Relaxed structures: Fm-3m Al(111) on I-43m Pd16S7(110)

16 cells of Al(111) on 2 of Pd16S7(110), with [2-31] along [1-1-1]; the film is strained by +4.5% and −1.0% in the plane and −1.1% along its normal. The learned potential PET-MAD placed the film on the substrate, for up to three pairs of terminations. DFT then relaxed up to 6 Å on each side of the interface, with the rest of the substrate held and the rest of the film rigid, and the same atoms of each slab alone.

The interface (Al96Pd64S28), relaxed in r2SCAN+rVV10:
188
Lattice="7.7564 0 0 2.5854 14.6255 0 0 0 38.4" pbc="T T F"
S 2.658 3.763 7.001
S 7.829 11.076 7.001
S 6.956 2.208 7.06
S 7.517 7.3 7.06
S 4.37 9.521 7.06
S 4.931 14.612 7.06
Pd 4.835 3.132 7.209
Pd 1.336 5.606 7.206
Pd 2.25 10.444 7.209
Pd 6.507 12.919 7.206
Pd 6.001 0.082 7.373
Pd 5.833 5.687 7.37
Pd 3.416 7.395 7.373
Pd 3.248 13 7.37
Pd 0.663 0.944 8.536
Pd 5.834 8.257 8.536
Pd 3.78 0.909 8.617
Pd 7.355 3.869 8.617
Pd 8.951 8.222 8.617
Pd 4.77 11.181 8.617
Pd 2.203 3.114 9.149
S 4.368 6.177 9.092
Pd 7.374 10.427 9.149
S 9.539 13.489 9.092
Pd 4.729 3.994 9.773
Pd 2.188 5.788 9.771
Pd 2.143 11.307 9.773
Pd 7.359 13.101 9.771
S 5.128 1.804 10.241
S 7.749 5.434 10.243
S 2.543 9.116 10.241
S 5.163 12.746 10.243
Pd 2.156 0.304 10.778
Pd 7.323 2.133 10.779
Pd 7.327 7.616 10.778
Pd 4.738 9.446 10.779
Pd 4.744 6.708 11.293
Pd 9.915 14.02 11.293
S 1.774 2.511 11.393
S 6.944 9.824 11.393
Pd 4.744 0.273 11.861
Pd 6.432 4.563 11.861
Pd 2.158 7.586 11.861
Pd 3.847 11.876 11.861
Pd 3.185 4.505 11.963
Pd 8.356 11.817 11.963
Pd 6.417 1.83 13.418
Pd 0.806 3.615 13.436
S 4.953 3.616 13.377
S 1.789 5.906 13.402
Pd 7.373 6.707 13.403
S 5.194 7.347 13.393
Pd 3.867 9.189 13.398
Pd 8.371 9.304 13.43
Pd 6.002 10.976 13.418
S 6.947 13.232 13.422
Pd 4.772 14.007 13.417
S 10.338 14.621 13.436
Pd 3.165 1.952 13.457
S 2.437 11.007 13.458
Pd 6.352 4.533 14.915
Pd 2.197 7.564 14.939
Pd 4.702 0.183 15.023
Pd 3.248 4.495 14.964
Pd 3.895 11.922 15.01
Pd 8.351 11.893 15.029
S 7.108 9.924 15.384
S 1.831 2.597 15.451
Pd 4.778 6.734 15.505
Pd 9.908 14.046 15.568
Pd 4.94 9.526 15.941
Pd 7.389 2.203 16.001
Pd 7.417 7.745 16.026
Pd 2.116 0.405 16.064
S 7.795 5.49 16.377
S 5.155 1.836 16.534
S 2.801 9.089 16.506
S 5.067 12.878 16.721
Pd 2.189 5.807 17.144
Pd 2.262 11.21 17.128
Pd 4.777 4 17.226
Pd 7.253 13.042 17.38
S 4.369 6.206 17.727
Pd 7.536 10.296 17.819
S 9.496 13.351 17.755
Pd 2.264 3.215 18.021
Pd 7.353 3.931 18.189
Pd 5.76 8.217 18.234
Pd 9.198 8.188 18.226
Pd 3.622 0.844 18.302
Pd 0.514 1.005 18.332
Pd 4.819 11.077 18.254
Al 7.511 6.399 18.525
Al 5.992 1.789 18.705
Al 1.966 10.462 19.506
Al 2.93 5.097 19.609
Al 6.865 11.461 19.805
Al 0.826 2.954 20.037
Al 5.854 4.233 20.041
Al 7.504 8.737 19.979
Al 9.778 14.047 19.99
Al 7.099 14.085 20.026
Al 1.948 0.329 20.14
Al 3.698 2.539 20.057
Al 4.706 9.521 20.128
Al 5.251 6.826 20.171
Al 2.576 7.728 20.244
Al 4.144 12.246 20.201
Al 8.893 11.756 21.907
Al 5.385 2.584 22.238
Al 6.124 12.67 22.219
Al 0.316 1.602 22.29
Al 2.522 3.53 22.268
Al 7.565 4.391 22.282
Al 4.779 5.284 22.329
Al 2.014 6.174 22.276
Al 7.082 7.134 22.276
Al 9.262 9.03 22.307
Al 6.546 9.933 22.26
Al 8.423 14.472 22.326
Al 3.157 0.818 22.377
Al 4.288 8.047 22.386
Al 3.781 10.778 22.385
Al 3.382 13.538 22.372
Al 7.41 0.152 24.614
Al 4.663 1.066 24.614
Al 1.916 1.98 24.614
Al 6.925 2.895 24.614
Al 4.178 3.809 24.614
Al 1.431 4.723 24.614
Al 6.44 5.637 24.614
Al 3.693 6.551 24.614
Al 8.702 7.465 24.614
Al 5.955 8.379 24.614
Al 3.208 9.293 24.614
Al 8.218 10.207 24.614
Al 5.471 11.121 24.614
Al 2.724 12.035 24.614
Al 7.733 12.95 24.614
Al 4.986 13.864 24.614
Al 1.323 0.457 26.886
Al 6.332 1.371 26.886
Al 3.585 2.285 26.886
Al 0.838 3.199 26.886
Al 5.848 4.113 26.886
Al 3.101 5.027 26.886
Al 8.11 5.942 26.886
Al 5.363 6.856 26.886
Al 2.616 7.77 26.886
Al 7.625 8.684 26.886
Al 4.878 9.598 26.886
Al 2.131 10.512 26.886
Al 7.14 11.426 26.886
Al 4.393 12.34 26.886
Al 9.403 13.254 26.886
Al 6.656 14.168 26.886
Al 2.963 0.756 29.149
Al 7.973 1.67 29.149
Al 5.226 2.584 29.149
Al 2.479 3.498 29.149
Al 7.488 4.412 29.149
Al 4.741 5.326 29.149
Al 1.994 6.24 29.149
Al 7.003 7.154 29.149
Al 4.256 8.069 29.149
Al 9.265 8.983 29.149
Al 6.519 9.897 29.149
Al 3.772 10.811 29.149
Al 8.781 11.725 29.149
Al 6.034 12.639 29.149
Al 3.287 13.553 29.149
Al 8.296 14.467 29.149
Al 7.367 0.141 31.445
Al 4.62 1.055 31.445
Al 1.873 1.969 31.445
Al 6.882 2.883 31.445
Al 4.135 3.798 31.445
Al 1.388 4.712 31.445
Al 6.397 5.626 31.445
Al 3.65 6.54 31.445
Al 8.66 7.454 31.445
Al 5.913 8.368 31.445
Al 3.166 9.282 31.445
Al 8.175 10.196 31.445
Al 5.428 11.11 31.445
Al 2.681 12.024 31.445
Al 7.69 12.939 31.445
Al 4.943 13.853 31.445

The strained slab of Fm-3m Al(111) alone (Al96), relaxed in r2SCAN+rVV10:
96
Lattice="7.7564 0 0 2.5854 14.6255 0 0 0 25.6" pbc="T T F"
Al 1.403 0.452 7.065
Al 6.412 1.366 7.065
Al 3.665 2.28 7.065
Al 0.918 3.195 7.065
Al 5.927 4.109 7.065
Al 3.18 5.023 7.065
Al 8.19 5.937 7.065
Al 5.442 6.851 7.065
Al 2.696 7.765 7.065
Al 7.705 8.679 7.065
Al 4.958 9.593 7.065
Al 2.211 10.507 7.065
Al 7.22 11.421 7.065
Al 4.473 12.335 7.065
Al 9.482 13.249 7.065
Al 6.735 14.164 7.065
Al 3.032 0.742 9.355
Al 8.041 1.657 9.355
Al 5.294 2.571 9.355
Al 2.547 3.485 9.355
Al 7.556 4.399 9.355
Al 4.809 5.313 9.355
Al 2.062 6.227 9.355
Al 7.072 7.141 9.355
Al 4.324 8.055 9.355
Al 9.334 8.969 9.355
Al 6.587 9.883 9.355
Al 3.84 10.797 9.355
Al 8.849 11.711 9.355
Al 6.102 12.626 9.355
Al 3.355 13.54 9.355
Al 8.364 14.454 9.355
Al 7.417 0.122 11.664
Al 4.67 1.036 11.664
Al 1.923 1.95 11.664
Al 6.933 2.865 11.664
Al 4.186 3.779 11.664
Al 1.439 4.693 11.664
Al 6.448 5.607 11.664
Al 3.701 6.521 11.664
Al 8.71 7.435 11.664
Al 5.963 8.349 11.664
Al 3.216 9.263 11.664
Al 8.225 10.177 11.664
Al 5.478 11.091 11.664
Al 2.731 12.005 11.664
Al 7.741 12.92 11.664
Al 4.994 13.834 11.664
Al 1.331 0.427 13.935
Al 6.34 1.341 13.935
Al 3.593 2.255 13.935
Al 0.846 3.169 13.935
Al 5.855 4.083 13.935
Al 3.108 4.997 13.935
Al 8.118 5.912 13.935
Al 5.371 6.826 13.935
Al 2.624 7.74 13.935
Al 7.633 8.654 13.935
Al 4.886 9.568 13.935
Al 2.139 10.482 13.935
Al 7.148 11.396 13.935
Al 4.401 12.31 13.935
Al 9.41 13.224 13.935
Al 6.663 14.138 13.935
Al 2.971 0.726 16.199
Al 7.98 1.64 16.199
Al 5.233 2.554 16.199
Al 2.486 3.468 16.199
Al 7.496 4.382 16.199
Al 4.749 5.296 16.199
Al 2.002 6.21 16.199
Al 7.011 7.124 16.199
Al 4.264 8.038 16.199
Al 9.273 8.953 16.199
Al 6.526 9.867 16.199
Al 3.779 10.781 16.199
Al 8.789 11.695 16.199
Al 6.041 12.609 16.199
Al 3.294 13.523 16.199
Al 8.304 14.437 16.199
Al 7.375 0.111 18.494
Al 4.628 1.025 18.494
Al 1.881 1.939 18.494
Al 6.89 2.853 18.494
Al 4.143 3.768 18.494
Al 1.396 4.682 18.494
Al 6.405 5.596 18.494
Al 3.658 6.51 18.494
Al 8.667 7.424 18.494
Al 5.92 8.338 18.494
Al 3.173 9.252 18.494
Al 8.183 10.166 18.494
Al 5.436 11.08 18.494
Al 2.689 11.995 18.494
Al 7.698 12.909 18.494
Al 4.951 13.823 18.494

The interface (Al96Pd64S28), relaxed in r2SCAN+rVV10:
188
Lattice="7.7564 0 0 2.5854 14.6255 0 0 0 38.4" pbc="T T F"
Pd 0.542 0.77 6.981
Pd 3.704 0.821 7.038
Pd 7.299 3.764 7.04
Pd 5.713 8.082 6.981
Pd 8.875 8.133 7.038
Pd 4.714 11.077 7.04
S 4.38 6.198 7.258
S 9.551 13.511 7.258
Pd 2.138 3.016 7.662
Pd 7.309 10.328 7.662
Pd 4.721 4.003 7.929
Pd 2.197 5.784 7.932
Pd 2.136 11.316 7.929
Pd 7.368 13.096 7.932
S 5.205 1.847 8.323
S 7.758 5.52 8.329
S 2.619 9.16 8.323
S 5.172 12.832 8.329
Pd 2.097 0.311 9.138
Pd 7.347 2.081 9.14
Pd 7.268 7.624 9.138
Pd 4.761 9.394 9.14
Pd 4.67 6.606 9.546
Pd 9.841 13.918 9.546
S 1.755 2.487 9.827
S 6.926 9.8 9.827
Pd 4.748 0.34 10.013
Pd 6.488 4.587 10.019
Pd 2.162 7.652 10.013
Pd 3.902 11.899 10.019
Pd 3.136 4.433 10.154
Pd 8.307 11.745 10.154
S 5.028 3.682 11.615
S 1.785 5.975 11.609
S 2.442 10.994 11.615
S 6.955 13.288 11.609
Pd 6.427 1.842 11.68
Pd 3.206 1.926 11.671
Pd 0.748 3.666 11.675
Pd 7.337 6.679 11.678
S 5.141 7.279 11.658
Pd 3.842 9.155 11.68
Pd 8.377 9.239 11.671
Pd 5.919 10.979 11.675
Pd 4.752 13.991 11.678
S 10.311 14.592 11.658
Pd 3.185 4.505 13.129
Pd 8.356 11.817 13.129
Pd 4.744 0.273 13.23
Pd 6.432 4.563 13.23
Pd 2.158 7.586 13.23
Pd 3.847 11.876 13.23
S 1.787 2.581 13.641
S 6.99 9.9 13.621
Pd 4.75 6.713 13.806
Pd 9.908 14.026 13.819
Pd 2.159 0.405 14.288
Pd 7.365 2.172 14.314
Pd 7.339 7.718 14.258
Pd 4.829 9.489 14.288
S 7.756 5.56 14.761
S 2.652 9.141 14.782
S 5.122 12.863 14.798
S 5.194 1.764 14.876
Pd 2.178 5.744 15.346
Pd 4.753 3.914 15.398
Pd 2.138 11.251 15.393
Pd 7.282 13.093 15.387
Pd 7.309 10.365 15.844
Pd 2.176 3.041 15.869
S 4.364 6.092 16.007
S 9.456 13.415 16.036
Pd 7.341 4.08 16.395
Pd 9.137 8.143 16.357
Pd 4.708 11.338 16.41
Pd 0.514 0.772 16.48
Pd 3.869 0.892 16.513
Pd 5.769 8.095 16.483
S 4.497 9.583 17.839
S 2.222 0.072 17.921
S 7.282 2.375 17.897
S 7.609 7.495 17.915
Pd 2.209 10.082 18.008
Pd 4.992 2.993 18.134
S 2.623 3.552 18.113
Pd 1.281 5.544 18.055
S 7.692 10.758 18.1
Pd 6.293 12.835 18.123
Pd 5.965 0.014 18.154
Pd 5.927 5.728 18.187
Pd 3.532 7.237 18.155
Pd 3.069 12.778 18.227
Al 0.786 3.428 19.783
Al 7.654 9.015 19.816
Al 3.043 5.458 19.912
Al 6.801 14.508 19.975
Al 1.458 0.717 20.1
Al 6.302 1.66 20.051
Al 7.87 6.144 20.108
Al 5.208 7.152 20.116
Al 2.525 8.278 20.083
Al 4.972 9.907 20.102
Al 4.614 12.624 20.108
Al 3.557 2.581 20.167
Al 5.731 4.353 20.161
Al 2.308 11.039 20.18
Al 7.257 11.787 20.193
Al 9.519 13.632 20.166
Al 1.458 5.02 22.25
Al 8.711 7.754 22.249
Al 1.916 2.316 22.307
Al 6.985 3.212 22.276
Al 4.149 4.141 22.32
Al 3.673 6.859 22.346
Al 6.045 8.677 22.292
Al 3.311 9.607 22.343
Al 8.307 10.48 22.301
Al 5.093 14.172 22.312
Al 7.489 0.493 22.354
Al 4.739 1.374 22.357
Al 6.419 5.936 22.376
Al 5.559 11.414 22.372
Al 2.835 12.385 22.426
Al 7.809 13.274 22.365
Al 5.834 0.157 24.643
Al 3.087 1.071 24.643
Al 8.097 1.985 24.643
Al 5.35 2.899 24.643
Al 2.603 3.813 24.643
Al 7.612 4.728 24.643
Al 4.865 5.642 24.643
Al 2.118 6.556 24.643
Al 7.127 7.47 24.643
Al 4.38 8.384 24.643
Al 9.389 9.298 24.643
Al 6.642 10.212 24.643
Al 3.895 11.126 24.643
Al 8.905 12.04 24.643
Al 6.158 12.954 24.643
Al 3.411 13.868 24.643
Al 1.418 0.766 26.914
Al 6.427 1.681 26.914
Al 3.68 2.595 26.914
Al 0.933 3.509 26.914
Al 5.942 4.423 26.914
Al 3.195 5.337 26.914
Al 8.204 6.251 26.914
Al 5.457 7.165 26.914
Al 2.71 8.079 26.914
Al 7.72 8.993 26.914
Al 4.973 9.907 26.914
Al 2.226 10.822 26.914
Al 7.235 11.736 26.914
Al 4.488 12.65 26.914
Al 9.497 13.564 26.914
Al 6.75 14.478 26.914
Al 7.534 0.468 29.178
Al 4.787 1.382 29.178
Al 2.04 2.296 29.178
Al 7.049 3.21 29.178
Al 4.302 4.124 29.178
Al 1.555 5.038 29.178
Al 6.564 5.952 29.178
Al 3.817 6.866 29.178
Al 8.826 7.78 29.178
Al 6.079 8.695 29.178
Al 3.332 9.609 29.178
Al 8.342 10.523 29.178
Al 5.595 11.437 29.178
Al 2.848 12.351 29.178
Al 7.857 13.265 29.178
Al 5.11 14.179 29.178
Al 5.877 0.168 31.474
Al 3.13 1.082 31.474
Al 0.383 1.996 31.474
Al 5.393 2.91 31.474
Al 2.645 3.824 31.474
Al 7.655 4.739 31.474
Al 4.908 5.653 31.474
Al 2.161 6.567 31.474
Al 7.17 7.481 31.474
Al 4.423 8.395 31.474
Al 1.676 9.309 31.474
Al 6.685 10.223 31.474
Al 3.938 11.137 31.474
Al 8.947 12.051 31.474
Al 6.2 12.965 31.474
Al 3.453 13.88 31.474
